Relaxed structures from a DFT study of gaseous SiMe2(OtBu); name: (tert-butoxo)dimethylsilicon

They can include metastable forms and fragments. An ion may have rearranged or come apart. Learned potentials proposed many of the starting structures.

The neutral form of SiMe2(OtBu) (6 C, 15 H, 1 O and 1 Si atoms, doublet), relaxed in ωB97X-D3(BJ):
23
pbc="F F F"
Si -0.33 0.169 -1.554
C 0.894 0.546 -2.919
H 0.385 0.645 -3.89
H 1.411 1.497 -2.701
H 1.655 -0.244 -3.004
C -1.63 1.527 -1.487
H -1.149 2.485 -1.22
H -2.421 1.323 -0.751
H -2.102 1.644 -2.475
C -1.147 -0.228 1.522
C 0.291 -0.519 1.086
C 1.284 0.072 2.087
C 0.512 -2.025 0.926
O 0.57 0.117 -0.168
H -1.35 -0.674 2.509
H -1.318 0.857 1.589
H -1.867 -0.654 0.804
H 2.315 -0.108 1.746
H 1.156 -0.383 3.081
H 1.134 1.159 2.174
H 1.54 -2.221 0.585
H -0.185 -2.436 0.179
H 0.352 -2.55 1.881

The cation of SiMe2(OtBu) (6 C, 15 H, 1 O and 1 Si atoms, charge +1, singlet), relaxed in ωB97X-D3(BJ):
23
pbc="F F F"
Si -0.217 1.578 -0.143
C -0.166 2.926 -1.364
H -1.189 3.314 -1.517
H 0.438 3.762 -0.972
H 0.241 2.588 -2.327
C -0.634 1.901 1.605
H -1.225 1.086 2.046
H 0.302 1.992 2.185
H -1.183 2.851 1.697
C 1.128 -1.232 1.045
C 0.233 -1.247 -0.186
C -1.185 -1.709 0.123
C 0.853 -2.027 -1.336
O 0.13 0.154 -0.689
H 2.114 -0.804 0.807
H 0.673 -0.667 1.874
H 1.285 -2.261 1.398
H -1.167 -2.76 0.447
H -1.634 -1.119 0.938
H -1.823 -1.638 -0.77
H 1.852 -1.637 -1.579
H 0.219 -1.968 -2.232
H 0.954 -3.084 -1.05

The anion of SiMe2(OtBu) (6 C, 15 H, 1 O and 1 Si atoms, charge -1, singlet), relaxed in ωB97X-D3(BJ):
23
pbc="F F F"
Si -0.537 -0.085 -1.599
C 0.82 0.489 -2.853
H 0.369 0.662 -3.848
H 1.302 1.429 -2.52
H 1.606 -0.277 -2.973
C -1.53 1.588 -1.549
H -0.866 2.443 -1.316
H -2.339 1.565 -0.796
H -2.003 1.772 -2.532
C -1.173 -0.304 1.567
C 0.265 -0.506 1.06
C 1.252 0.117 2.059
C 0.559 -2.009 0.915
O 0.462 0.157 -0.165
H -1.328 -0.789 2.548
H -1.388 0.772 1.663
H -1.884 -0.731 0.841
H 2.282 -0.003 1.686
H 1.175 -0.354 3.055
H 1.05 1.196 2.158
H 1.594 -2.151 0.564
H -0.118 -2.441 0.161
H 0.431 -2.542 1.874

The neutral form of SiMe(OtBu) (5 C, 12 H, 1 O and 1 Si atoms, singlet), relaxed in ωB97X-D3(BJ):
19
pbc="F F F"
Si -1.365 1.359 0.762
C -0.766 2.252 2.317
H -0.518 1.517 3.103
H -1.513 2.957 2.711
H 0.163 2.806 2.093
C 0.16 0.199 -1.863
C 0.208 -0.522 -0.514
C -0.86 -1.615 -0.439
C 1.598 -1.105 -0.262
O -0.012 0.433 0.546
H 0.387 -0.499 -2.684
H -0.84 0.627 -2.04
H 0.899 1.015 -1.885
H -1.862 -1.193 -0.612
H -0.675 -2.389 -1.201
H -0.847 -2.092 0.553
H 1.634 -1.59 0.725
H 2.355 -0.306 -0.282
H 1.854 -1.852 -1.031

The cation of SiMe(OtBu) (5 C, 12 H, 1 O and 1 Si atoms, charge +1, doublet), relaxed in ωB97X-D3(BJ):
19
pbc="F F F"
Si 1.314 -0.168 -1.547
C 2.491 1.096 -2.222
H 3.09 0.69 -3.048
H 3.136 1.414 -1.386
H 1.882 1.951 -2.564
C -1.82 0.668 0.374
C -0.618 -0.244 0.566
C -0.034 -0.158 1.967
C -0.891 -1.676 0.129
O 0.444 0.309 -0.338
H -2.19 0.626 -0.661
H -2.631 0.34 1.041
H -1.566 1.708 0.625
H 0.864 -0.787 2.063
H -0.78 -0.516 2.692
H 0.224 0.88 2.222
H -1.668 -2.117 0.771
H 0.012 -2.301 0.225
H -1.258 -1.713 -0.909

The anion of SiMe(OtBu) (5 C, 12 H, 1 O and 1 Si atoms, charge -1, doublet), relaxed in ωB97X-D3(BJ):
19
pbc="F F F"
Si -1.477 1.332 0.797
C -0.757 2.264 2.34
H -0.477 1.557 3.143
H -1.51 2.965 2.745
H 0.146 2.846 2.075
C 0.162 0.203 -1.859
C 0.205 -0.51 -0.497
C -0.849 -1.63 -0.462
C 1.6 -1.115 -0.28
O 0.001 0.407 0.551
H 0.366 -0.5 -2.686
H -0.826 0.666 -2.009
H 0.913 1.01 -1.88
H -1.856 -1.206 -0.598
H -0.66 -2.38 -1.25
H -0.83 -2.129 0.52
H 1.64 -1.615 0.701
H 2.357 -0.315 -0.285
H 1.852 -1.85 -1.065
